Relaxed structures: Fm-3m KBr(100) on P4/mmm K2PdCl4(001)

5 cells of KBr(100) on 2 of K2PdCl4(001), with [031] along [110]; the film is strained by −4.3% and −4.3% in the plane and +0.5% along its normal. The learned potential PET-MAD placed the film on the substrate, for up to three pairs of terminations. DFT then relaxed up to 6 Å on each side of the interface, with the rest of the substrate held and the rest of the film rigid, and the same atoms of each slab alone.

The interface (30 Br, 40 Cl, 50 K and 10 Pd atoms), relaxed in r2SCAN+rVV10:
130
Lattice="7.0043 7.0043 0 -7.0043 7.0043 0 0 0 51.84" pbc="T T F"
K 0.012 3.504 6.764
K 0.012 10.508 6.764
Cl -1.647 8.635 8.448
Cl 5.358 8.635 8.448
Cl -5.363 5.364 8.475
Cl -1.645 5.363 8.463
Cl 1.641 5.364 8.475
Cl 5.36 5.363 8.463
Pd -0.002 7.001 8.505
Pd 7.002 7.001 8.505
Cl -5.365 8.639 8.468
Cl 1.639 8.639 8.468
K -3.5 7.006 10.429
K 3.504 7.006 10.429
K -0.003 3.503 10.535
K -0.003 10.508 10.535
Pd 0 0 12.501
Cl -1.637 1.637 12.501
Cl 1.637 1.637 12.501
Cl -5.367 5.367 12.501
Cl -1.637 5.367 12.501
Cl 1.637 5.367 12.501
Cl 5.367 5.367 12.501
Pd 0 7.004 12.501
Cl -1.637 8.641 12.501
Cl 1.637 8.641 12.501
K 0 3.502 14.507
K -3.502 7.004 14.507
K 3.502 7.004 14.507
K 0 10.506 14.507
Pd 0 0 16.512
Cl -1.637 1.637 16.512
Cl 1.637 1.637 16.512
Cl -5.367 5.367 16.512
Cl -1.637 5.367 16.512
Cl 1.637 5.367 16.512
Cl 5.367 5.367 16.512
Pd 0 7.004 16.512
Cl -1.637 8.641 16.512
Cl 1.637 8.641 16.512
K 0 3.502 18.518
K -3.502 7.004 18.518
K 3.502 7.004 18.518
K 0 10.506 18.518
Pd 0 0 20.524
Cl -1.637 1.637 20.524
Cl 1.637 1.637 20.524
Cl -5.367 5.367 20.524
Cl -1.637 5.367 20.524
Cl 1.637 5.367 20.524
Cl 5.367 5.367 20.524
Pd 0 7.004 20.524
Cl -1.637 8.641 20.524
Cl 1.637 8.641 20.524
K 0.003 3.506 22.513
K -3.501 7.009 22.48
K 3.495 7.011 22.501
K 0.004 10.494 22.613
Pd 0.024 0.032 24.483
Cl -1.596 1.689 24.509
Cl 1.637 1.702 24.486
Cl -1.639 5.308 24.487
Cl 1.596 5.325 24.526
Cl -5.368 5.38 24.481
Pd -0.027 6.977 24.513
Cl -1.642 8.632 24.515
Cl -1.592 12.391 24.511
Cl 1.588 8.626 24.581
K -3.519 6.997 26.145
K 3.527 6.997 26.145
K -0.013 3.526 26.868
Br 2.723 4.997 28.507
Br -1.473 6.277 28.5
Br -5.56 7.801 28.496
Br 4.243 9.098 28.476
K 1.256 7.777 28.701
Br -0.021 10.565 28.736
K -4.238 4.826 28.808
K 5.704 6.342 28.798
K -2.795 9.265 28.764
K 2.741 4.923 31.887
K -1.395 6.31 31.886
K -5.643 7.783 31.893
Br 1.401 7.76 31.901
Br -2.81 9.127 31.933
K 4.216 9.165 31.884
Br -0.024 3.541 31.973
Br -4.234 4.964 31.958
Br 5.564 6.331 31.954
K -0.02 10.544 32.013
K -0.021 3.543 35.225
K -4.223 4.944 35.225
Br 2.781 4.944 35.225
Br -1.422 6.345 35.225
K 5.583 6.345 35.225
Br -5.624 7.745 35.225
K 1.38 7.745 35.225
K -2.823 9.146 35.225
Br 4.182 9.146 35.225
Br -0.021 10.547 35.225
Br -0.021 3.543 38.514
Br -4.223 4.944 38.514
K 2.781 4.944 38.514
K -1.422 6.345 38.514
Br 5.583 6.345 38.514
K -5.624 7.745 38.514
Br 1.38 7.745 38.514
Br -2.823 9.146 38.514
K 4.182 9.146 38.514
K -0.021 10.547 38.514
K -0.012 3.55 41.809
K -4.215 4.951 41.809
Br 2.788 4.952 41.801
Br -1.414 6.353 41.801
K 5.591 6.352 41.809
Br -5.617 7.754 41.801
K 1.389 7.752 41.809
K -2.814 9.153 41.809
Br 4.189 9.155 41.801
Br -0.013 10.555 41.801
Br -0.018 3.551 45.108
K 2.784 4.949 45.082
Br -4.221 4.952 45.108
K -1.419 6.35 45.082
Br 5.585 6.352 45.108
K -5.621 7.751 45.082
Br 1.383 7.753 45.108
Br -2.82 9.154 45.108
K 4.185 9.152 45.082
K -0.018 10.553 45.082

The strained slab of Fm-3m KBr(100) alone (30 Br and 30 K atoms), relaxed in r2SCAN+rVV10:
60
Lattice="7.0043 7.0043 0 -7.0043 7.0043 0 0 0 30.24" pbc="T T F"
K -0.022 3.557 6.918
K -4.227 4.959 6.904
Br 2.78 4.965 6.897
Br -1.426 6.362 6.886
K 5.588 6.357 6.934
Br -5.622 7.765 6.895
K 1.378 7.76 6.939
K -2.822 9.167 6.92
Br 4.183 9.156 6.868
Br -0.018 10.564 6.897
Br -0.025 3.551 10.198
Br -4.227 4.948 10.199
K 2.779 4.952 10.192
K -1.426 6.349 10.18
Br 5.582 6.355 10.213
K -5.62 7.751 10.197
Br 1.374 7.751 10.207
Br -2.822 9.16 10.2
K 4.182 9.15 10.173
K -0.024 10.553 10.199
K -0.022 3.545 13.49
K -4.225 4.946 13.49
Br 2.779 4.946 13.49
Br -1.423 6.346 13.49
K 5.581 6.346 13.49
Br -5.626 7.747 13.49
K 1.379 7.747 13.49
K -2.824 9.148 13.49
Br 4.18 9.148 13.49
Br -0.022 10.549 13.49
Br -0.022 3.545 16.778
Br -4.225 4.946 16.778
K 2.779 4.946 16.778
K -1.423 6.346 16.778
Br 5.581 6.346 16.778
K -5.626 7.747 16.778
Br 1.379 7.747 16.778
Br -2.824 9.148 16.778
K 4.18 9.148 16.778
K -0.022 10.549 16.778
K -0.014 3.552 20.073
K -4.216 4.953 20.073
Br 2.787 4.954 20.065
Br -1.415 6.355 20.065
K 5.59 6.354 20.073
Br -5.618 7.756 20.065
K 1.387 7.755 20.073
K -2.815 9.155 20.073
Br 4.188 9.156 20.065
Br -0.015 10.557 20.065
K 2.782 4.951 23.346
K -1.42 6.352 23.346
K -5.623 7.753 23.346
K 4.183 9.154 23.346
K -0.019 10.555 23.346
Br -0.02 3.553 23.372
Br -4.222 4.954 23.372
Br 5.584 6.354 23.372
Br 1.381 7.755 23.372
Br -2.821 9.156 23.372
